Relaxed structures from a DFT study of the aqueous cleavage of the Ge-Ge bond of Ge(GeH3)3-GeH3 (a cluster model of germanium) by HF; 3 further explicit waters

They can include metastable forms and fragments. Learned potentials proposed many of the starting structures.

The reactants' complex (1 F, 5 Ge, 19 H and 3 O atoms, singlet), relaxed in B3LYP-D4 in a continuum of water:
28
pbc="F F F"
Ge 0.934 -1.878 2.149
Ge 1.417 -0.939 -0.048
Ge 1.129 1.485 0.011
Ge 3.742 -1.413 -0.619
Ge -0.013 -1.968 -1.737
F -2.451 3.327 -0.853
O -2.191 1.091 -1.72
O -2.775 2.369 1.753
O -2.512 -0.143 0.624
H 1.132 -3.41 2.156
H -0.529 -1.588 2.556
H 1.855 -1.267 3.227
H -0.004 1.904 0.968
H 0.805 2.032 -1.396
H 2.433 2.158 0.495
H 4 -2.935 -0.67
H 4.701 -0.799 0.425
H 4.103 -0.823 -2
H 0.602 -3.302 -2.214
H -1.427 -2.263 -1.196
H -0.152 -1.04 -2.964
H -2.316 2.393 -1.255
H -2.25 0.526 -0.896
H -1.3 0.945 -2.078
H -1.986 2.585 2.273
H -2.648 2.843 0.905
H -1.716 -0.585 0.96
H -2.584 0.694 1.143

The products' complex (1 F, 5 Ge, 19 H and 3 O atoms, singlet), relaxed in B3LYP-D4 in a continuum of water:
28
pbc="F F F"
Ge -0.602 1.627 -2.164
Ge -0.741 0.266 -0.132
Ge -2.983 -0.441 0.563
Ge 1.039 -1.377 0.227
Ge -1.023 -2.27 -3.294
F -0.344 1.556 1.164
O 0.628 0.68 3.601
O 2.31 2.502 0.712
O 3.233 0.685 2.658
H 0.827 1.598 -2.734
H -0.98 3.076 -1.797
H -1.587 1.092 -3.218
H -3.348 0.314 1.856
H -4.013 -0.111 -0.532
H -2.997 -1.957 0.835
H 2.383 -0.827 -0.283
H 1.148 -1.695 1.73
H 0.69 -2.666 -0.538
H -1.887 -1.877 -2.083
H -1.818 -2.019 -4.588
H -0.658 -3.762 -3.193
H 0.259 -1.423 -3.304
H 0.199 1.02 2.789
H 0.48 1.367 4.269
H 1.36 2.307 0.804
H 2.727 1.882 1.35
H 3.365 -0.177 2.236
H 2.334 0.629 3.065
